Relaxed structures from a DFT study of Al on Zr's site in a stack of monoclinic ZrO2(010) between TiN(001) electrodes with 5.5 more O per nm²

They can include metastable forms and reference structures, such as a clean host or a free molecule. Learned potentials proposed many of the starting structures, and made any amorphous part.

A periodic cell (AlN60O124Ti60Zr55), relaxed in r2SCAN:
300
Lattice="10.6607 0 0 3.6445 10.1684 0 0.5174 -0.2549 30.6042" pbc="T T T"
Ti 5.832 7.709 0.013
N 11.233 2.273 0.13
Ti 9.873 6.662 0.059
N 6.126 9.852 0.116
N 8.933 0.425 0.205
N 4.839 1.32 0.161
N 7.212 3.046 0.175
N 3.049 3.903 0.205
N 5.408 5.63 0.203
N 11.958 6.408 0.151
N 7.844 7.247 0.242
N 3.676 8.144 0.204
N 10.226 8.95 0.239
N 9.566 4.702 0.261
Ti 11.321 2.163 2.14
N 0.362 0.092 2.238
Ti 8.973 0.505 2.206
N 6.88 0.929 2.213
Ti 4.797 1.353 2.192
N 2.731 1.772 2.215
N 9.259 2.598 2.222
Ti 7.203 3.029 2.232
N 5.117 3.474 2.187
Ti 3.035 3.843 2.233
N 11.653 4.299 2.189
N 7.497 5.152 2.241
N 3.366 6.03 2.202
N 9.901 6.83 2.23
N 5.76 7.729 2.21
Ti 3.682 8.197 2.223
N 12.277 8.547 2.213
N 8.147 9.395 2.181
Ti 6.054 9.891 2.183
Ti 9.582 4.68 2.267
Ti 5.42 5.591 2.272
Ti 11.972 6.424 2.259
Ti 7.835 7.263 2.285
Ti 10.227 8.987 2.276
N 4.805 1.348 4.333
Ti 2.737 1.756 4.346
N 11.336 2.191 4.335
N 7.198 3.042 4.343
Ti 5.116 3.461 4.343
N 3.054 3.887 4.341
Ti 11.663 4.283 4.323
Ti 3.367 6.023 4.324
N 11.965 6.423 4.35
Ti 5.748 7.734 4.335
Ti 8.136 9.409 4.308
N 6.065 9.832 4.337
Ti 0.348 0.099 4.384
N 8.947 0.506 4.364
Ti 6.881 0.928 4.362
Ti 9.273 2.603 4.357
N 9.585 4.719 4.366
Ti 7.507 5.148 4.362
N 5.437 5.598 4.353
Ti 9.898 6.839 4.359
N 7.823 7.28 4.375
N 3.682 8.144 4.362
Ti 12.279 8.564 4.374
N 10.206 8.971 4.365
N 2.745 1.769 6.45
Ti 7.222 3.032 6.446
Ti 5.427 5.63 6.444
Ti 11.981 6.408 6.45
N 0.332 0.09 6.517
Ti 8.937 0.542 6.485
N 6.874 0.927 6.505
Ti 4.794 1.313 6.468
Ti 11.34 2.209 6.515
N 9.275 2.611 6.49
N 5.137 3.474 6.464
Ti 3.046 3.892 6.467
N 11.66 4.305 6.507
Ti 9.597 4.692 6.462
N 7.516 5.165 6.48
N 3.369 6.022 6.494
N 9.892 6.838 6.502
Ti 7.817 7.318 6.465
N 5.745 7.725 6.506
Ti 3.683 8.124 6.475
N 12.267 8.567 6.516
Ti 10.171 8.988 6.467
N 8.126 9.402 6.451
Ti 6.075 9.83 6.513
N 4.846 1.43 8.443
N 3.122 3.873 8.441
N 5.466 5.582 8.443
N 11.959 6.479 8.446
N 11.367 2.175 8.489
N 7.215 3.039 8.532
N 9.571 4.695 8.493
N 10.168 8.947 8.52
N 5.949 9.85 8.471
N 8.91 0.562 8.613
Ti 5.147 3.499 8.617
N 7.865 7.276 8.55
N 3.656 8.126 8.596
Ti 6.877 0.983 8.726
Ti 9.951 6.712 8.731
Ti 12.238 8.517 8.739
Ti 0.296 0.167 8.787
Ti 7.463 5.173 8.757
Ti 5.691 7.745 8.827
Ti 3.33 6.003 8.947
Ti 11.77 4.225 8.998
Ti 2.927 1.579 9.094
Ti 9.301 2.709 9.1
Ti 8.293 9.145 9.183
O 3.737 0.348 10.356
O 2.092 5.157 10.351
O 5.079 3.429 10.539
O 10.655 3.58 10.498
O 6.101 8.104 10.528
O 10.73 0.551 10.64
O 6.771 0.849 10.613
O 7.474 5.073 10.565
O 4.309 6.154 10.594
O 10.153 6.298 10.563
O 12.013 8.611 10.611
O 2.455 2.501 10.661
O 8.953 8.618 10.883
O 8.549 2.539 10.955
Zr 8.765 0.308 11.553
Zr 3.546 4.468 11.607
Zr 9.147 4.697 11.612
Zr 6.419 2.555 11.894
Zr 11.544 2.189 11.988
Zr 10.578 7.677 12.103
Zr 7.913 9.844 12.128
Zr 5.228 7.249 12.167
O 4.9 1.397 12.833
O 3.635 6.114 12.946
O 9.083 6.342 12.871
O 10.06 1.133 12.99
O 2.18 0.973 13.093
O 2.262 3.594 13.064
O 10.34 3.671 13.113
O 4.986 3.766 13.122
O 7.676 3.752 13.099
O 12.017 8.977 13.096
O 7.453 1.146 13.166
O 4.128 8.621 13.156
O 6.74 8.614 13.17
O 11.633 6.359 13.319
O 6.367 6.19 13.419
O 9.479 8.923 13.471
Zr 13.257 7.459 14.125
Zr 3.578 2.324 14.171
Zr 8.912 2.366 14.204
Zr 8.02 7.32 14.3
Al 10.911 9.861 14.535
Zr 6.217 4.559 14.649
Zr 11.571 4.661 14.608
Zr 5.307 9.66 14.571
O 3.43 0.583 15.251
O 8.698 0.651 15.325
O 7.875 5.626 15.425
O 2.515 5.749 15.389
O 11.752 8.416 15.615
O 7.461 3.145 15.704
O 2.142 3.215 15.677
O 4.795 3.184 15.659
O 10.151 3.244 15.676
O 3.819 8.313 15.689
O 6.471 8.321 15.711
O 6.144 0.473 15.883
O 9.038 8.05 15.915
O 0.74 0.648 15.952
O 5.222 5.693 16.034
O 10.562 5.705 16.019
Zr 8.033 9.644 16.706
Zr 13.286 9.706 16.722
Zr 3.555 4.608 16.76
Zr 8.906 4.585 16.83
Zr 6.211 2.174 17.134
Zr 11.528 2.305 17.195
Zr 5.301 7.405 17.224
Zr 10.64 7.447 17.162
O 4.49 1.191 17.865
O 9.808 1.236 17.905
O 3.626 6.29 17.949
O 8.998 6.246 18.012
O 2.306 3.686 18.245
O 12.099 8.776 18.227
O 4.98 3.649 18.292
O 7.635 3.654 18.268
O 10.317 3.678 18.328
O 4.095 8.79 18.329
O 6.769 8.755 18.251
O 9.433 8.784 18.365
O 1.823 1.206 18.624
O 7.143 1.186 18.645
O 6.285 6.288 18.648
O 11.622 6.313 18.648
Zr 3.546 2.29 19.333
Zr 8.863 2.289 19.374
Zr 8.005 7.375 19.366
Zr 13.323 7.396 19.359
Zr 6.232 4.561 19.784
Zr 11.568 4.611 19.797
Zr 5.385 9.663 19.801
Zr 10.702 9.654 19.819
O 3.482 0.57 20.494
O 8.798 0.572 20.518
O 2.626 5.67 20.523
O 7.941 5.651 20.536
O 2.137 3.194 20.913
O 4.796 3.18 20.85
O 10.116 3.197 20.863
O 3.946 8.271 20.87
O 6.6 8.275 20.93
O 9.268 8.26 20.889
O 11.936 8.272 20.922
O 7.459 3.184 20.951
O 0.788 0.59 21.249
O 6.135 0.566 21.283
O 5.295 5.644 21.276
O 10.616 5.659 21.285
Zr 3.572 4.573 21.962
Zr 8.892 4.577 21.985
Zr 8.035 9.656 21.973
Zr 13.388 9.668 21.967
Zr 6.186 2.307 22.414
Zr 11.514 2.328 22.396
Zr 5.34 7.366 22.418
Zr 10.66 7.383 22.409
O 4.48 1.202 23.127
O 3.617 6.284 23.14
O 8.94 6.299 23.146
O 9.805 1.209 23.169
O 2.303 3.708 23.477
O 4.98 3.68 23.544
O 7.653 3.694 23.535
O 10.312 3.701 23.528
O 4.094 8.754 23.514
O 6.763 8.751 23.474
O 9.429 8.766 23.532
O 12.096 8.78 23.457
O 1.82 1.219 23.796
O 7.155 1.249 23.872
O 6.265 6.28 23.917
O 11.627 6.3 23.875
Zr 3.519 2.293 24.556
Zr 8.895 2.312 24.613
Zr 7.974 7.351 24.586
Zr 13.312 7.357 24.563
Zr 5.317 9.711 24.992
Zr 10.684 9.697 24.953
Zr 6.271 4.551 25.081
Zr 11.595 4.603 25.055
O 3.34 0.602 25.724
O 7.916 5.707 25.826
O 8.645 0.688 25.871
O 2.616 5.671 25.87
O 10.207 3.263 26.049
O 3.846 8.287 26.041
O 4.821 3.123 26.078
O 2.181 3.161 26.13
O 9.203 8.27 26.085
O 11.893 8.371 26.086
O 6.494 8.332 26.185
O 5.888 0.526 26.334
O 11.253 0.657 26.306
O 7.519 3.232 26.307
O 10.566 5.819 26.41
O 5.199 5.593 26.466
Zr 7.905 9.645 27.183
Zr 13.32 9.663 27.218
Zr 3.598 4.422 27.255
Zr 9.064 4.657 27.253
Zr 6.208 2.112 27.541
Zr 5.127 7.33 27.51
Zr 11.551 2.25 27.615
Zr 10.589 7.629 27.575
O 4.427 1.12 28.375
O 4.205 8.919 28.464
O 10.031 3.314 28.581
O 2.056 3.788 28.631
O 12.254 8.389 28.643
O 2.072 0.824 28.676
O 7.428 0.98 28.702
O 10.203 0.974 28.689
O 5.285 3.501 28.718
O 3.895 5.99 28.668
O 9.148 8.781 28.671
O 7.78 4.837 28.775
O 10.155 6.168 28.83
O 6.569 7.6 28.805
Ti 0.751 -0.107 29.944
Ti 3.369 1.232 30.04
Ti 9.794 2.409 30.249
Ti 7.385 0.776 30.492
Ti 12.298 4.015 30.506
Ti 7.96 4.894 30.531
Ti 12.674 8.31 30.535
Ti 5.522 3.345 30.576
Ti 3.886 5.901 30.564
Ti 8.811 9.014 30.57

A periodic cell (AlN60O124Ti60Zr55), relaxed in HSE06:
300
Lattice="10.6607 0 0 3.6445 10.1684 0 0.5174 -0.2549 30.6042" pbc="T T T"
Ti 4.984 3.653 0.001
Ti 5.816 7.697 0.05
Ti 9.867 6.67 0.085
N 6.178 9.848 0.119
N 8.91 0.416 0.209
N 4.852 1.326 0.184
N 11.142 2.337 0.162
N 7.195 3.07 0.203
N 3.038 3.933 0.224
N 5.386 5.643 0.214
N 11.952 6.415 0.174
N 3.667 8.136 0.231
N 10.221 8.943 0.249
N 9.536 4.72 0.279
N 7.844 7.254 0.256
Ti 11.277 2.178 2.148
Ti 8.944 0.517 2.216
N 6.863 0.951 2.214
Ti 4.811 1.363 2.195
N 2.724 1.773 2.22
N 9.231 2.626 2.234
N 5.103 3.486 2.195
N 11.636 4.318 2.188
N 3.349 6.054 2.205
N 9.898 6.832 2.243
N 5.742 7.747 2.217
Ti 3.67 8.246 2.204
N 12.277 8.551 2.217
N 8.133 9.407 2.188
Ti 6.066 9.928 2.197
N 0.362 0.092 2.251
Ti 7.209 3.042 2.263
Ti 2.989 3.823 2.267
Ti 9.6 4.686 2.311
N 7.486 5.167 2.252
Ti 5.375 5.604 2.317
Ti 11.976 6.434 2.287
Ti 7.835 7.264 2.326
Ti 10.207 8.998 2.309
N 4.79 1.358 4.337
N 11.329 2.196 4.33
N 7.177 3.058 4.346
Ti 5.083 3.507 4.337
N 3.049 3.893 4.345
Ti 11.668 4.261 4.327
Ti 3.384 6.01 4.316
Ti 5.759 7.718 4.326
Ti 8.155 9.388 4.312
N 6.053 9.84 4.337
Ti 0.309 0.139 4.386
N 8.934 0.515 4.351
Ti 6.892 0.92 4.368
Ti 2.713 1.775 4.351
Ti 9.27 2.58 4.365
N 9.568 4.733 4.369
Ti 7.467 5.188 4.358
N 5.43 5.612 4.368
N 11.95 6.433 4.352
Ti 9.864 6.879 4.357
N 7.813 7.292 4.389
N 3.669 8.153 4.365
Ti 12.246 8.606 4.372
N 10.198 8.981 4.376
N 2.737 1.772 6.429
Ti 7.223 3.055 6.42
Ti 3.017 3.89 6.437
Ti 9.614 4.702 6.424
Ti 5.393 5.653 6.419
Ti 11.992 6.407 6.424
Ti 10.146 8.983 6.449
N 0.313 0.101 6.493
Ti 8.908 0.552 6.451
N 6.856 0.947 6.512
Ti 4.788 1.317 6.483
Ti 11.312 2.228 6.48
N 9.254 2.627 6.488
N 5.131 3.486 6.453
N 11.649 4.312 6.511
N 7.512 5.163 6.478
N 3.356 6.041 6.485
N 9.894 6.832 6.493
Ti 7.813 7.321 6.452
N 5.727 7.744 6.511
Ti 3.676 8.122 6.478
N 12.268 8.567 6.51
N 8.111 9.417 6.458
Ti 6.081 9.839 6.522
N 4.838 1.489 8.424
N 3.115 3.881 8.414
N 5.442 5.605 8.439
N 11.964 6.468 8.443
N 11.329 2.187 8.462
N 7.197 3.054 8.514
N 9.578 4.699 8.476
N 7.883 7.26 8.543
N 10.185 8.919 8.504
N 5.883 9.888 8.457
N 8.889 0.583 8.589
Ti 5.108 3.536 8.602
N 3.645 8.121 8.564
Ti 6.896 1.055 8.705
Ti 7.457 5.165 8.735
Ti 9.981 6.641 8.729
Ti 12.231 8.506 8.724
Ti 0.259 0.234 8.761
Ti 5.644 7.737 8.809
Ti 3.32 5.985 8.942
Ti 11.768 4.206 8.967
Ti 2.96 1.506 9.109
Ti 9.291 2.733 9.07
Ti 8.376 9.046 9.18
O 3.811 0.249 10.301
O 2.115 5.076 10.335
O 5.069 3.464 10.536
O 10.651 3.568 10.481
O 7.509 5.081 10.53
O 6.072 8.079 10.496
O 10.693 0.563 10.612
O 6.762 0.87 10.59
O 2.443 2.371 10.643
O 4.265 6.191 10.607
O 10.186 6.267 10.564
O 12.014 8.626 10.585
O 8.529 2.559 10.936
O 9.011 8.564 10.879
Zr 8.744 0.326 11.528
Zr 3.566 4.516 11.636
Zr 9.156 4.683 11.601
Zr 6.411 2.562 11.877
Zr 11.54 2.184 11.973
Zr 10.613 7.648 12.1
Zr 7.988 9.815 12.101
Zr 5.241 7.27 12.168
O 4.869 1.399 12.789
O 10.029 1.159 12.945
O 9.108 6.338 12.867
O 2.277 3.597 13.045
O 3.674 6.127 12.968
O 7.673 3.744 13.089
O 10.347 3.673 13.112
O 4.998 3.756 13.126
O 6.774 8.636 13.147
O 12.036 8.966 13.079
O 2.126 1.011 13.162
O 7.446 1.148 13.151
O 4.16 8.617 13.189
O 11.669 6.355 13.327
O 6.381 6.206 13.418
O 9.505 8.91 13.448
Zr 13.275 7.462 14.141
Zr 3.576 2.317 14.162
Zr 8.909 2.365 14.19
Zr 8.036 7.312 14.289
Al 10.936 9.854 14.526
Zr 6.226 4.565 14.643
Zr 11.583 4.656 14.607
Zr 5.335 9.666 14.589
O 3.452 0.581 15.256
O 8.719 0.648 15.309
O 7.889 5.621 15.412
O 2.525 5.742 15.39
O 11.773 8.416 15.616
O 2.144 3.22 15.672
O 4.795 3.191 15.653
O 7.46 3.153 15.7
O 10.151 3.242 15.67
O 3.83 8.318 15.704
O 6.489 8.32 15.711
O 6.157 0.471 15.888
O 9.055 8.051 15.902
O 0.751 0.639 15.967
O 5.233 5.688 16.038
O 10.573 5.696 16.018
Zr 8.058 9.64 16.703
Zr 13.299 9.71 16.722
Zr 3.568 4.608 16.757
Zr 8.919 4.584 16.822
Zr 6.217 2.173 17.133
Zr 11.536 2.3 17.193
Zr 5.314 7.398 17.227
Zr 10.648 7.437 17.158
O 4.511 1.182 17.868
O 9.824 1.232 17.908
O 9.011 6.244 18.005
O 3.647 6.284 17.953
O 2.323 3.671 18.24
O 12.118 8.761 18.221
O 4.996 3.633 18.296
O 7.653 3.644 18.266
O 10.331 3.668 18.325
O 6.79 8.74 18.251
O 4.116 8.771 18.338
O 9.455 8.766 18.363
O 1.84 1.203 18.622
O 7.162 1.181 18.634
O 6.303 6.282 18.649
O 11.641 6.306 18.644
Zr 3.554 2.279 19.329
Zr 8.869 2.281 19.368
Zr 8.015 7.363 19.363
Zr 13.331 7.385 19.355
Zr 6.241 4.56 19.787
Zr 11.577 4.609 19.795
Zr 5.397 9.663 19.801
Zr 10.713 9.655 19.816
O 3.481 0.567 20.498
O 8.796 0.569 20.519
O 7.941 5.645 20.538
O 2.623 5.667 20.527
O 2.135 3.2 20.913
O 4.794 3.185 20.851
O 10.116 3.198 20.86
O 3.947 8.273 20.872
O 6.602 8.281 20.933
O 9.271 8.263 20.885
O 11.937 8.277 20.917
O 7.457 3.188 20.952
O 0.788 0.585 21.243
O 6.129 0.565 21.271
O 5.291 5.641 21.272
O 10.612 5.652 21.275
Zr 3.576 4.571 21.959
Zr 8.899 4.567 21.979
Zr 8.046 9.654 21.97
Zr 13.4 9.665 21.961
Zr 6.185 2.296 22.416
Zr 11.521 2.317 22.396
Zr 5.344 7.359 22.417
Zr 10.668 7.371 22.4
O 4.489 1.196 23.128
O 3.631 6.276 23.141
O 8.957 6.286 23.141
O 9.819 1.204 23.162
O 2.311 3.691 23.475
O 7.658 3.677 23.536
O 10.32 3.683 23.525
O 4.111 8.741 23.516
O 6.784 8.727 23.476
O 9.449 8.748 23.52
O 12.115 8.758 23.451
O 4.987 3.66 23.551
O 1.829 1.209 23.797
O 7.17 1.231 23.856
O 6.278 6.268 23.911
O 11.635 6.292 23.876
Zr 3.515 2.284 24.557
Zr 8.895 2.296 24.6
Zr 7.987 7.324 24.571
Zr 13.321 7.342 24.56
Zr 10.709 9.683 24.942
Zr 5.336 9.704 24.998
Zr 6.264 4.551 25.087
Zr 11.583 4.601 25.06
O 3.354 0.59 25.718
O 8.664 0.668 25.845
O 7.909 5.692 25.819
O 2.602 5.664 25.867
O 10.182 3.255 26.044
O 3.861 8.272 26.038
O 4.795 3.128 26.09
O 2.161 3.166 26.135
O 9.232 8.248 26.064
O 11.906 8.362 26.084
O 6.511 8.329 26.206
O 5.914 0.514 26.325
O 11.28 0.641 26.312
O 7.492 3.229 26.322
O 10.552 5.791 26.429
O 5.192 5.589 26.472
Zr 7.961 9.607 27.135
Zr 13.34 9.643 27.193
Zr 3.578 4.436 27.264
Zr 9.042 4.636 27.254
Zr 6.171 2.113 27.543
Zr 5.127 7.318 27.532
Zr 11.541 2.256 27.62
Zr 10.609 7.612 27.588
O 4.418 1.038 28.382
O 4.209 8.928 28.47
O 10.172 0.957 28.647
O 10.035 3.326 28.59
O 2.048 3.797 28.639
O 12.252 8.407 28.644
O 2.02 0.907 28.749
O 7.379 1.034 28.736
O 5.257 3.465 28.741
O 3.895 5.988 28.675
O 9.147 8.738 28.658
O 7.815 4.852 28.808
O 6.528 7.566 28.848
O 10.209 6.186 28.865
Ti 0.66 -0.028 29.874
Ti 3.44 1.156 30.042
Ti 9.777 2.57 30.308
Ti 7.377 0.834 30.508
Ti 12.329 4.026 30.516
Ti 7.929 4.938 30.567
Ti 3.877 5.917 30.591
Ti 12.634 8.322 30.554
Ti 8.818 8.953 30.573
